Relaxed surfaces of Ni3GaSb (Pnma)

Miller indices refer to the conventional cell with roughly a = 6.9 Å, b = 5.1 Å, c = 8.0 Å. A slab's termination, or an adsorbate's site, needn't be the most stable one. Unless it was free, the lattice is the bulk crystal's, which may come from another functional.

A (001) slab (8 Ga, 24 Ni and 8 Sb atoms), relaxed in RPBE:
40
Lattice="5.1842 0 0 0 6.9402 0 0 0 28.7759" pbc="T T F"
Sb 3.888 2.965 7.006
Ni 1.296 2.78 7.231
Ni 0.063 5.149 7.501
Ni 2.529 5.149 7.501
Ga 1.296 0.316 7.592
Ga 3.888 6.559 8.952
Ni 2.614 1.787 9.193
Ni 5.162 1.787 9.193
Sb 1.296 4.095 9.5
Ni 3.888 4.12 9.464
Sb 1.296 0.655 11.186
Ni 3.888 0.677 11.161
Ni 2.609 5.234 11.441
Ni 5.167 5.234 11.441
Ga 3.888 3.064 11.638
Ga 1.296 3.864 13.112
Ni 0.017 1.699 13.285
Ni 2.575 1.699 13.285
Ni 1.296 6.263 13.472
Sb 3.888 6.307 13.502
Ni 1.296 2.793 15.304
Sb 3.888 2.837 15.274
Ni 0.017 5.169 15.491
Ni 2.575 5.169 15.491
Ga 1.296 0.394 15.664
Ga 3.888 6.534 17.138
Ni 2.609 1.764 17.335
Ni 5.167 1.764 17.335
Sb 1.296 4.125 17.589
Ni 3.888 4.148 17.615
Sb 1.296 0.624 19.276
Ni 3.888 0.65 19.312
Ni 2.614 5.257 19.583
Ni 5.162 5.257 19.583
Ga 3.888 3.089 19.824
Ga 1.296 3.786 21.184
Ni 0.063 1.679 21.275
Ni 2.529 1.679 21.275
Ni 1.296 6.25 21.545
Sb 3.888 6.435 21.77

A (001) slab with H added as an adsorbate (16 Ga, 1 H, 48 Ni and 16 Sb atoms), relaxed in RPBE with the first 40 atoms held:
81
Lattice="5.1842 6.9402 0 -5.1842 6.9402 0 0 0 28.7759" pbc="T T F"
Sb -1.296 2.965 5.756
Sb -1.296 9.906 5.756
Ni 1.296 2.78 5.981
Ni 1.296 9.72 5.981
Ni -2.655 5.149 6.251
Ni 0.063 5.149 6.251
Ni 2.529 5.149 6.251
Ga -3.888 7.256 6.342
Ga 1.296 7.256 6.342
Ni 0.063 12.089 6.251
Ga -1.296 6.559 7.702
Ga 3.888 6.559 7.702
Ni -0.022 1.787 7.943
Ni -2.57 8.727 7.943
Ni -0.022 8.727 7.943
Ni 2.614 8.727 7.943
Ni -1.296 4.12 8.214
Ni -1.296 11.06 8.214
Sb 1.296 4.095 8.25
Sb 1.296 11.035 8.25
Sb -3.888 7.595 9.936
Ni -1.296 7.618 9.911
Sb 1.296 7.595 9.936
Ni 3.888 7.618 9.911
Ni -2.575 5.234 10.191
Ni -0.017 5.234 10.191
Ni 2.609 5.234 10.191
Ni -0.017 12.174 10.191
Ga -1.296 3.064 10.388
Ga -1.296 10.004 10.388
Ga 1.296 3.864 11.862
Ga 1.296 10.804 11.862
Ni 0.017 1.699 12.035
Ni -2.609 8.639 12.035
Ni 0.017 8.639 12.035
Ni 2.575 8.639 12.035
Ni -3.888 6.263 12.222
Ni 1.296 6.263 12.222
Sb -1.296 6.307 12.252
Sb 3.888 6.307 12.252
Sb -1.296 2.832 14.021
Sb -1.296 9.772 14.029
Ni 1.294 2.793 14.06
Ni 1.298 9.733 14.06
Ni -2.609 5.173 14.244
Ni 0.017 5.173 14.244
Ni 2.577 5.167 14.242
Ni 0.016 12.107 14.242
Ga -3.887 7.334 14.415
Ga 1.295 7.334 14.415
Ga -1.296 6.55 15.886
Ga 3.888 6.531 15.876
Ni -0.019 1.766 16.091
Ni -2.582 8.711 16.093
Ni -0.01 8.711 16.093
Ni 2.611 8.706 16.091
Sb 1.299 4.132 16.339
Ni -1.296 4.168 16.342
Sb 1.293 11.072 16.339
Ni -1.296 11.083 16.378
Sb -3.902 7.585 18.061
Ni -1.296 7.597 18.058
Sb 1.31 7.585 18.061
Ni 3.888 7.567 18.052
Ni -2.567 5.248 18.337
Ni -0.025 5.248 18.337
Ni 2.612 5.249 18.335
Ni -0.019 12.189 18.335
Ga -1.296 3.061 18.495
Ga -1.296 10.028 18.599
Ga 1.29 3.801 19.969
Ni -2.679 8.624 20.037
Ni 0.087 8.624 20.037
Ga 1.302 10.741 19.969
Ni -0.001 1.74 20.129
Ni 2.593 8.68 20.129
Ni -3.899 6.251 20.296
Ni 1.307 6.251 20.296
Sb -1.296 6.441 20.501
Sb 3.888 6.384 20.5
H -1.296 2.379 20.903

A (001) slab with H added as an adsorbate (16 Ga, 1 H, 48 Ni and 16 Sb atoms), relaxed in RPBE with the first 40 atoms held:
81
Lattice="5.1842 6.9402 0 -5.1842 6.9402 0 0 0 28.7759" pbc="T T F"
Sb -1.296 2.965 5.756
Sb -1.296 9.906 5.756
Ni 1.296 2.78 5.981
Ni 1.296 9.72 5.981
Ni -2.655 5.149 6.251
Ni 0.063 5.149 6.251
Ni 2.529 5.149 6.251
Ga -3.888 7.256 6.342
Ga 1.296 7.256 6.342
Ni 0.063 12.089 6.251
Ga -1.296 6.559 7.702
Ga 3.888 6.559 7.702
Ni -0.022 1.787 7.943
Ni -2.57 8.727 7.943
Ni -0.022 8.727 7.943
Ni 2.614 8.727 7.943
Ni -1.296 4.12 8.214
Ni -1.296 11.06 8.214
Sb 1.296 4.095 8.25
Sb 1.296 11.035 8.25
Sb -3.888 7.595 9.936
Ni -1.296 7.618 9.911
Sb 1.296 7.595 9.936
Ni 3.888 7.618 9.911
Ni -2.575 5.234 10.191
Ni -0.017 5.234 10.191
Ni 2.609 5.234 10.191
Ni -0.017 12.174 10.191
Ga -1.296 3.064 10.388
Ga -1.296 10.004 10.388
Ga 1.296 3.864 11.862
Ga 1.296 10.804 11.862
Ni 0.017 1.699 12.035
Ni -2.609 8.639 12.035
Ni 0.017 8.639 12.035
Ni 2.575 8.639 12.035
Ni -3.888 6.263 12.222
Ni 1.296 6.263 12.222
Sb -1.296 6.307 12.252
Sb 3.888 6.307 12.252
Sb -1.297 2.845 14.018
Ni 1.297 2.797 14.05
Sb -1.293 9.785 14.018
Ni 1.297 9.74 14.056
Ni 0.013 5.174 14.248
Ni 2.582 5.174 14.248
Ni -2.606 5.174 14.251
Ni 0.017 12.114 14.251
Ga -3.887 7.337 14.413
Ga 1.297 7.337 14.415
Ga -1.292 6.538 15.901
Ga 3.888 6.538 15.9
Ni -0.018 1.774 16.072
Ni -2.57 8.714 16.072
Ni -0.015 8.715 16.078
Ni 2.611 8.715 16.078
Sb 1.298 4.129 16.331
Ni -1.3 4.142 16.383
Ni -1.288 11.082 16.384
Sb 1.298 11.082 16.352
Sb -3.886 7.577 18.002
Sb 1.298 7.6 18.024
Ni -1.305 7.634 18.066
Ni 3.903 7.634 18.066
Ni -0.018 5.295 18.294
Ni 2.615 5.295 18.294
Ni -2.572 5.291 18.357
Ni -0.015 12.231 18.358
Ga -1.288 3.129 18.621
Ga -1.3 10.069 18.621
Ga 1.299 3.811 19.876
Ga 1.299 10.752 19.946
Ni 0.066 8.636 20.034
Ni 2.531 8.636 20.034
Ni 0.062 1.679 20.059
Ni -2.649 8.619 20.061
Ni -3.885 6.311 20.348
Ni 1.299 6.268 20.274
Sb -1.26 6.414 20.493
Sb 3.857 6.414 20.493
H -3.886 7.941 21.03

A (001) slab with Cl added as an adsorbate (1 Cl, 16 Ga, 48 Ni and 16 Sb atoms), relaxed in RPBE with the first 40 atoms held:
81
Lattice="5.1842 6.9402 0 -5.1842 6.9402 0 0 0 28.7759" pbc="T T F"
Sb -1.296 2.965 5.756
Sb -1.296 9.906 5.756
Ni 1.296 2.78 5.981
Ni 1.296 9.72 5.981
Ni -2.655 5.149 6.251
Ni 0.063 5.149 6.251
Ni 2.529 5.149 6.251
Ga -3.888 7.256 6.342
Ga 1.296 7.256 6.342
Ni 0.063 12.089 6.251
Ga -1.296 6.559 7.702
Ga 3.888 6.559 7.702
Ni -0.022 1.787 7.943
Ni -2.57 8.727 7.943
Ni -0.022 8.727 7.943
Ni 2.614 8.727 7.943
Ni -1.296 4.12 8.214
Ni -1.296 11.06 8.214
Sb 1.296 4.095 8.25
Sb 1.296 11.035 8.25
Sb -3.888 7.595 9.936
Ni -1.296 7.618 9.911
Sb 1.296 7.595 9.936
Ni 3.888 7.618 9.911
Ni -2.575 5.234 10.191
Ni -0.017 5.234 10.191
Ni 2.609 5.234 10.191
Ni -0.017 12.174 10.191
Ga -1.296 3.064 10.388
Ga -1.296 10.004 10.388
Ga 1.296 3.864 11.862
Ga 1.296 10.804 11.862
Ni 0.017 1.699 12.035
Ni -2.609 8.639 12.035
Ni 0.017 8.639 12.035
Ni 2.575 8.639 12.035
Ni -3.888 6.263 12.222
Ni 1.296 6.263 12.222
Sb -1.296 6.307 12.252
Sb 3.888 6.307 12.252
Sb -1.298 2.838 14.017
Ni 1.296 2.787 14.043
Sb -1.294 9.778 14.017
Ni 1.296 9.738 14.057
Ni -2.607 5.169 14.247
Ni 0.009 5.171 14.243
Ni 2.583 5.171 14.243
Ni 0.015 12.109 14.247
Ga -3.888 7.329 14.421
Ga 1.296 7.335 14.415
Ga -1.297 6.538 15.9
Ga 3.889 6.538 15.9
Ni -0.015 1.765 16.079
Ni -2.577 8.705 16.079
Ni -0.022 8.713 16.079
Ni 2.614 8.713 16.079
Sb 1.296 4.119 16.308
Sb 1.296 11.08 16.349
Ni -1.312 4.139 16.373
Ni -1.28 11.079 16.373
Sb 1.296 7.603 18.012
Sb -3.888 7.599 18.063
Ni -1.322 7.631 18.076
Ni 3.914 7.631 18.076
Ni -0.025 5.296 18.246
Ni 2.617 5.296 18.246
Ni -2.588 5.28 18.379
Ni -0.004 12.22 18.379
Ga -1.299 3.116 18.601
Ga -1.293 10.056 18.601
Ga 1.296 3.822 19.79
Ni 0.059 8.608 20.034
Ni 2.533 8.608 20.034
Ga 1.296 10.715 19.964
Ni 0.027 1.711 20.098
Ni -2.619 8.651 20.098
Ni 1.296 6.258 20.241
Ni -3.888 6.235 20.422
Sb -1.239 6.353 20.448
Sb 3.831 6.353 20.448
Cl -3.888 8.033 21.991

A (001) slab with Cl added as an adsorbate (1 Cl, 16 Ga, 48 Ni and 16 Sb atoms), relaxed in RPBE with the first 40 atoms held:
81
Lattice="5.1842 6.9402 0 -5.1842 6.9402 0 0 0 28.7759" pbc="T T F"
Sb -1.296 2.965 5.756
Sb -1.296 9.906 5.756
Ni 1.296 2.78 5.981
Ni 1.296 9.72 5.981
Ni -2.655 5.149 6.251
Ni 0.063 5.149 6.251
Ni 2.529 5.149 6.251
Ga -3.888 7.256 6.342
Ga 1.296 7.256 6.342
Ni 0.063 12.089 6.251
Ga -1.296 6.559 7.702
Ga 3.888 6.559 7.702
Ni -0.022 1.787 7.943
Ni -2.57 8.727 7.943
Ni -0.022 8.727 7.943
Ni 2.614 8.727 7.943
Ni -1.296 4.12 8.214
Ni -1.296 11.06 8.214
Sb 1.296 4.095 8.25
Sb 1.296 11.035 8.25
Sb -3.888 7.595 9.936
Ni -1.296 7.618 9.911
Sb 1.296 7.595 9.936
Ni 3.888 7.618 9.911
Ni -2.575 5.234 10.191
Ni -0.017 5.234 10.191
Ni 2.609 5.234 10.191
Ni -0.017 12.174 10.191
Ga -1.296 3.064 10.388
Ga -1.296 10.004 10.388
Ga 1.296 3.864 11.862
Ga 1.296 10.804 11.862
Ni 0.017 1.699 12.035
Ni -2.609 8.639 12.035
Ni 0.017 8.639 12.035
Ni 2.575 8.639 12.035
Ni -3.888 6.263 12.222
Ni 1.296 6.263 12.222
Sb -1.296 6.307 12.252
Sb 3.888 6.307 12.252
Sb -1.296 2.823 14.03
Sb -1.296 9.762 14.025
Ni 1.294 2.788 14.058
Ni 1.298 9.728 14.058
Ni -2.605 5.171 14.248
Ni 0.013 5.171 14.248
Ni 2.574 5.166 14.231
Ni 0.018 12.107 14.231
Ga -3.889 7.33 14.423
Ga 1.296 7.33 14.423
Ga -1.296 6.53 15.91
Ga 3.888 6.55 15.865
Ni -0.008 1.771 16.11
Ni -2.574 8.702 16.097
Ni -0.018 8.702 16.097
Ni 2.6 8.711 16.11
Sb 1.301 4.127 16.329
Ni -1.296 11.11 16.332
Sb 1.291 11.068 16.329
Ni -1.296 4.135 16.351
Ni 3.888 7.56 18.044
Sb -3.868 7.596 18.094
Ni -1.296 7.585 18.098
Sb 1.276 7.596 18.094
Ni -2.572 5.243 18.298
Ni -0.02 5.243 18.298
Ni 2.617 5.219 18.348
Ni -0.025 12.159 18.348
Ga -1.296 3.053 18.546
Ga -1.296 9.983 18.485
Ga 1.249 3.779 19.917
Ga 1.343 10.719 19.917
Ni 0.045 1.674 20.048
Ni 2.547 8.614 20.048
Ni -2.626 8.674 20.178
Ni 0.034 8.674 20.178
Ni -3.883 6.21 20.291
Ni 1.291 6.21 20.291
Sb -1.296 6.322 20.451
Sb 3.888 6.403 20.509
Cl -1.296 9.483 21.892
